Relaxed structures: R-3m Sr3P2O8(01-12) on P21/c TaON(100)

2 cells of Sr3P2O8(01-12) on 3 of TaON(100), with [2-1-10] along [001]; the film is strained by +3.8% and −3.5% in the plane and +0.1% along its normal. The learned potential PET-MAD placed the film on the substrate, for up to three pairs of terminations. DFT then relaxed up to 6 Å on each side of the interface, with the rest of the substrate held and the rest of the film rigid, and the same atoms of each slab alone.

The interface (48 N, 128 O, 20 P, 30 Sr and 48 Ta atoms), relaxed in r2SCAN+rVV10:
274
Lattice="0 5.1739 0 -15.094 0 0 0 0 56" pbc="T T F"
O -13.925 0.209 7.434
O -8.894 0.209 7.434
O -3.862 0.209 7.434
O -13.745 2.797 7.434
O -8.714 2.797 7.434
O -3.683 2.797 7.434
Ta -12.937 1.401 8.576
Ta -7.905 1.401 8.576
Ta -2.874 1.401 8.576
Ta -14.736 3.987 8.579
Ta -9.705 3.987 8.579
Ta -4.674 3.987 8.579
N -11.327 0.172 9.167
N -6.296 0.172 9.167
N -1.264 0.172 9.167
N -11.315 2.757 9.169
N -6.283 2.757 9.169
N -1.252 2.757 9.169
N -13.799 0.059 9.921
N -8.768 0.059 9.921
N -3.737 0.059 9.921
N -13.874 2.645 9.922
N -8.843 2.645 9.922
N -3.812 2.645 9.922
Ta -10.34 1.399 10.536
Ta -5.309 1.399 10.536
Ta -0.277 1.399 10.536
Ta -12.301 3.986 10.534
Ta -7.27 3.986 10.534
Ta -2.238 3.986 10.534
O -11.699 2.288 11.662
O -6.667 2.288 11.662
O -1.636 2.288 11.662
O -10.943 4.875 11.661
O -5.911 4.875 11.661
O -0.88 4.875 11.661
O -14.236 1.373 12.315
O -9.205 1.373 12.315
O -4.174 1.373 12.315
O -13.435 3.96 12.313
O -8.403 3.96 12.313
O -3.372 3.96 12.313
Ta -12.803 2.242 13.418
Ta -7.772 2.242 13.418
Ta -2.74 2.242 13.418
Ta -14.869 4.829 13.418
Ta -9.838 4.829 13.418
Ta -4.807 4.829 13.418
N -11.352 0.995 14.149
N -6.321 0.995 14.149
N -1.29 0.995 14.149
N -11.289 3.582 14.149
N -6.257 3.582 14.149
N -1.226 3.582 14.149
N -13.804 0.886 14.709
N -8.773 0.886 14.709
N -3.742 0.886 14.709
N -13.868 3.473 14.709
N -8.837 3.473 14.709
N -3.805 3.473 14.709
Ta -10.287 2.226 15.44
Ta -5.256 2.226 15.44
Ta -0.225 2.226 15.44
Ta -12.354 4.813 15.44
Ta -7.322 4.813 15.44
Ta -2.291 4.813 15.44
O -10.926 0.496 16.564
O -5.895 0.496 16.564
O -0.864 0.496 16.564
O -11.715 3.083 16.564
O -6.683 3.083 16.564
O -1.652 3.083 16.564
O -14.23 2.208 17.182
O -9.199 2.208 17.182
O -4.168 2.208 17.182
O -13.442 4.795 17.182
O -8.411 4.795 17.182
O -3.379 4.795 17.182
Ta -14.869 0.478 18.306
Ta -9.838 0.478 18.306
Ta -4.807 0.478 18.306
Ta -12.803 3.065 18.306
Ta -7.772 3.065 18.306
Ta -2.74 3.065 18.306
N -11.352 1.818 19.037
N -6.321 1.818 19.037
N -1.29 1.818 19.037
N -11.289 4.405 19.037
N -6.257 4.405 19.037
N -1.226 4.405 19.037
N -13.804 1.709 19.597
N -8.773 1.709 19.597
N -3.742 1.709 19.597
N -13.868 4.296 19.597
N -8.837 4.296 19.597
N -3.805 4.296 19.597
Ta -12.354 0.463 20.328
Ta -7.322 0.463 20.328
Ta -2.291 0.463 20.328
Ta -10.287 3.049 20.328
Ta -5.256 3.049 20.328
Ta -0.225 3.049 20.328
O -10.904 1.322 21.426
O -0.864 1.317 21.442
O -11.728 3.904 21.422
O -5.891 1.319 21.452
O -6.685 3.902 21.451
O -1.663 3.91 21.45
O -13.467 0.446 22.05
O -8.409 0.431 22.086
O -3.396 0.431 22.105
O -14.25 3.035 22.07
O -9.177 3.027 22.076
O -4.158 3.013 22.11
Ta -12.834 3.903 23.143
Ta -14.878 1.303 23.195
Ta -9.787 1.313 23.185
Ta -4.74 1.299 23.247
Ta -7.796 3.879 23.204
Ta -2.785 3.892 23.244
N -11.284 0.084 23.761
N -11.335 2.663 23.773
N -6.256 0.041 23.861
N -1.265 0.078 23.872
N -6.319 2.622 23.868
N -1.341 2.623 23.862
N -13.768 2.559 24.48
N -13.846 5.156 24.491
N -3.766 2.536 24.622
N -8.796 2.553 24.568
N -8.835 5.129 24.561
N -3.804 5.119 24.631
Ta -12.223 1.347 25.125
Ta -10.447 3.939 25.099
Ta -0.256 3.903 25.051
Ta -7.244 1.304 25.198
Ta -5.41 3.907 25.195
Ta -2.168 1.323 25.372
O -0.671 2.321 26.207
O -11.614 4.967 26.193
O -11.171 2.457 26.262
O -6.405 2.539 26.384
O -1.209 4.879 26.37
O -6.476 5.043 26.351
O -2.87 1.556 27.231
O -9.314 0.73 27.797
Sr -8.292 3.551 28.151
Sr -1.168 3.375 28.334
O -11.806 0.899 28.643
O -4.902 1.361 28.605
P -3.436 1.099 28.651
O -3.065 4.811 28.942
P -10.316 0.923 28.968
O -2.738 2.003 29.719
O -10.025 2.279 29.69
Sr -12.313 3.589 29.677
O -14.704 4.808 29.686
O -14.6 2.196 29.787
O -7.075 4.84 29.795
O -7.137 2.233 29.862
Sr -5.019 3.483 29.975
O -10.077 4.934 29.989
P -14.477 0.877 30.566
P -6.91 0.935 30.641
O -13.133 0.793 31.3
O -5.511 0.93 31.307
O -0.544 0.869 31.633
Sr -8.582 3.514 31.553
Sr -0.904 3.455 31.642
O -8 0.902 31.748
O -11.437 3.481 32.093
O -3.756 3.518 32.148
Sr -10.8 0.908 32.228
Sr -3.244 0.941 32.277
O -6.258 3.497 32.593
O -13.906 3.468 32.724
P -4.879 3.501 33.246
P -12.466 3.493 33.254
O -9.134 2.256 33.891
O -1.587 2.256 33.891
O -9.159 4.756 33.895
O -1.611 4.756 33.895
Sr -14.473 0.911 34.01
Sr -6.926 0.911 34.01
O -12.249 2.247 34.132
O -4.702 2.247 34.132
O -12.26 4.747 34.132
O -4.713 4.747 34.132
P -8.957 3.506 34.777
P -1.409 3.506 34.777
O -7.552 3.501 35.395
O -0.005 3.501 35.395
Sr -10.618 0.913 35.748
Sr -3.071 0.913 35.748
O -10.047 3.509 35.875
O -2.5 3.509 35.875
O -13.408 0.902 36.356
O -5.861 0.902 36.356
Sr -12.839 3.501 36.485
Sr -5.292 3.501 36.485
O -8.357 0.923 36.842
O -0.81 0.923 36.842
P -14.498 0.91 37.456
P -6.951 0.91 37.456
O -11.211 2.17 38.103
O -3.664 2.17 38.103
O -11.186 4.843 38.099
O -3.639 4.843 38.099
Sr -8.978 3.498 38.218
Sr -1.431 3.498 38.218
O -14.312 2.159 38.341
O -6.765 2.159 38.341
O -14.301 4.834 38.34
O -6.754 4.834 38.34
P -11.009 0.919 38.985
P -3.462 0.919 38.985
O -9.604 0.914 39.603
O -2.057 0.914 39.603
Sr -12.67 3.5 39.956
Sr -5.123 3.5 39.956
O -12.099 0.922 40.083
O -4.552 0.922 40.083
O -7.913 3.489 40.565
O -0.366 3.489 40.565
Sr -14.891 0.914 40.694
Sr -7.344 0.914 40.694
O -10.409 3.51 41.05
O -2.862 3.51 41.05
P -9.003 3.497 41.664
P -1.456 3.497 41.664
O -13.238 2.256 42.308
O -5.691 2.256 42.308
O -13.263 4.756 42.311
O -5.716 4.756 42.311
Sr -11.03 0.911 42.427
Sr -3.483 0.911 42.427
O -8.806 2.247 42.549
O -1.259 2.247 42.549
O -8.818 4.747 42.549
O -1.27 4.747 42.549
P -13.061 3.506 43.194
P -5.514 3.506 43.194
O -11.66 3.517 43.809
O -4.113 3.517 43.809
Sr -14.746 0.917 44.206
Sr -7.199 0.917 44.206
O -14.149 3.499 44.301
O -6.602 3.499 44.301
O -10.017 0.917 44.781
O -2.47 0.917 44.781
Sr -9.44 3.506 44.85
Sr -1.893 3.506 44.85
O -12.504 0.921 45.26
O -4.957 0.921 45.26
P -11.104 0.919 45.903
P -3.557 0.919 45.903
O -7.839 2.182 46.566
O -0.292 2.182 46.566
Sr -13.105 3.501 46.577
Sr -5.558 3.501 46.577
O -7.827 4.839 46.571
O -0.28 4.839 46.571
O -10.914 2.206 46.727
O -3.367 2.206 46.727
O -10.916 4.808 46.73
O -3.369 4.808 46.73
P -7.61 0.927 47.483
P -0.063 0.927 47.483
O -13.726 0.939 47.98
O -6.179 0.939 47.98
Sr -9.344 3.511 48.135
Sr -1.797 3.511 48.135
O -8.689 0.924 48.586
O -1.142 0.924 48.586

The strained slab of R-3m Sr3P2O8(01-12) alone (80 O, 20 P and 30 Sr atoms), relaxed in r2SCAN+rVV10:
130
Lattice="0 5.1739 0 -15.094 0 0 0 0 34.56" pbc="T T F"
O -9.311 0.76 6.903
O -1.767 1.11 6.9
Sr -8.69 3.385 7.34
Sr -1.143 3.658 7.34
O -11.777 0.344 7.445
O -4.232 1.525 7.443
P -10.408 0.721 7.981
P -2.863 1.147 7.979
O -10.399 2.098 8.731
O -2.854 4.943 8.726
O -7.159 2.179 8.776
O -14.611 2.257 8.795
O -7.064 4.783 8.791
O -14.706 4.862 8.774
Sr -4.919 3.418 8.985
Sr -12.465 3.623 8.985
O -2.493 2.235 9.057
O -10.039 4.806 9.057
P -6.9 0.904 9.6
P -14.448 0.96 9.601
O -13.028 0.893 10.203
O -5.48 0.969 10.201
O -7.959 0.909 10.748
O -0.413 0.953 10.748
Sr -8.515 3.525 10.673
Sr -0.968 3.514 10.674
O -11.341 3.515 11.228
O -3.794 3.53 11.228
Sr -10.775 0.933 11.276
Sr -3.228 0.936 11.276
O -13.832 3.512 11.685
O -6.285 3.516 11.685
P -12.438 3.518 12.327
P -4.891 3.521 12.327
O -9.149 2.279 12.967
O -1.602 2.279 12.967
O -9.173 4.779 12.97
O -1.626 4.779 12.97
Sr -14.488 0.934 13.086
Sr -6.941 0.934 13.086
O -12.264 2.271 13.208
O -4.716 2.271 13.208
O -12.275 4.77 13.208
O -4.728 4.77 13.208
P -8.971 3.529 13.853
P -1.424 3.529 13.853
O -7.567 3.524 14.471
O -0.02 3.524 14.471
Sr -10.633 0.936 14.824
Sr -3.086 0.936 14.824
O -10.062 3.532 14.951
O -2.514 3.532 14.951
O -13.423 0.925 15.432
O -5.876 0.925 15.432
Sr -12.854 3.524 15.561
Sr -5.307 3.524 15.561
O -8.372 0.946 15.917
O -0.825 0.946 15.917
P -14.513 0.933 16.532
P -6.965 0.933 16.532
O -11.226 2.193 17.179
O -3.678 2.193 17.179
O -11.201 4.866 17.175
O -3.654 4.866 17.175
Sr -8.993 3.521 17.294
Sr -1.446 3.521 17.294
O -14.327 2.183 17.416
O -6.78 2.183 17.416
O -14.316 4.857 17.416
O -6.769 4.857 17.416
P -11.024 0.942 18.061
P -3.477 0.942 18.061
O -9.619 0.937 18.679
O -2.072 0.937 18.679
Sr -12.685 3.523 19.032
Sr -5.138 3.523 19.032
O -12.114 0.945 19.159
O -4.567 0.945 19.159
O -7.928 3.512 19.64
O -0.381 3.512 19.64
Sr -14.906 0.938 19.769
Sr -7.359 0.938 19.769
O -10.424 3.533 20.125
O -2.877 3.533 20.125
P -9.018 3.52 20.74
P -1.471 3.52 20.74
O -13.253 2.279 21.383
O -5.706 2.279 21.383
O -13.278 4.779 21.387
O -5.731 4.779 21.387
Sr -11.045 0.934 21.502
Sr -3.498 0.934 21.502
O -8.821 2.271 21.624
O -1.274 2.271 21.624
O -8.832 4.77 21.624
O -1.285 4.77 21.624
P -13.076 3.529 22.269
P -5.529 3.529 22.269
O -11.675 3.54 22.884
O -4.128 3.54 22.884
Sr -14.761 0.94 23.281
Sr -7.214 0.94 23.281
O -14.164 3.522 23.377
O -6.617 3.522 23.377
O -10.032 0.941 23.856
O -2.485 0.941 23.856
Sr -9.454 3.529 23.926
Sr -1.907 3.529 23.926
O -12.519 0.944 24.335
O -4.972 0.944 24.335
P -11.119 0.942 24.978
P -3.572 0.942 24.978
O -7.854 2.205 25.641
O -0.307 2.205 25.641
O -7.841 4.862 25.647
O -0.294 4.862 25.647
Sr -13.12 3.524 25.652
Sr -5.573 3.524 25.652
O -10.929 2.229 25.802
O -3.382 2.229 25.802
O -10.931 4.831 25.806
O -3.384 4.831 25.806
P -7.624 0.95 26.559
P -0.077 0.95 26.559
O -13.741 0.962 27.056
O -6.194 0.962 27.056
Sr -9.359 3.534 27.211
Sr -1.812 3.534 27.211
O -8.704 0.947 27.662
O -1.157 0.947 27.662
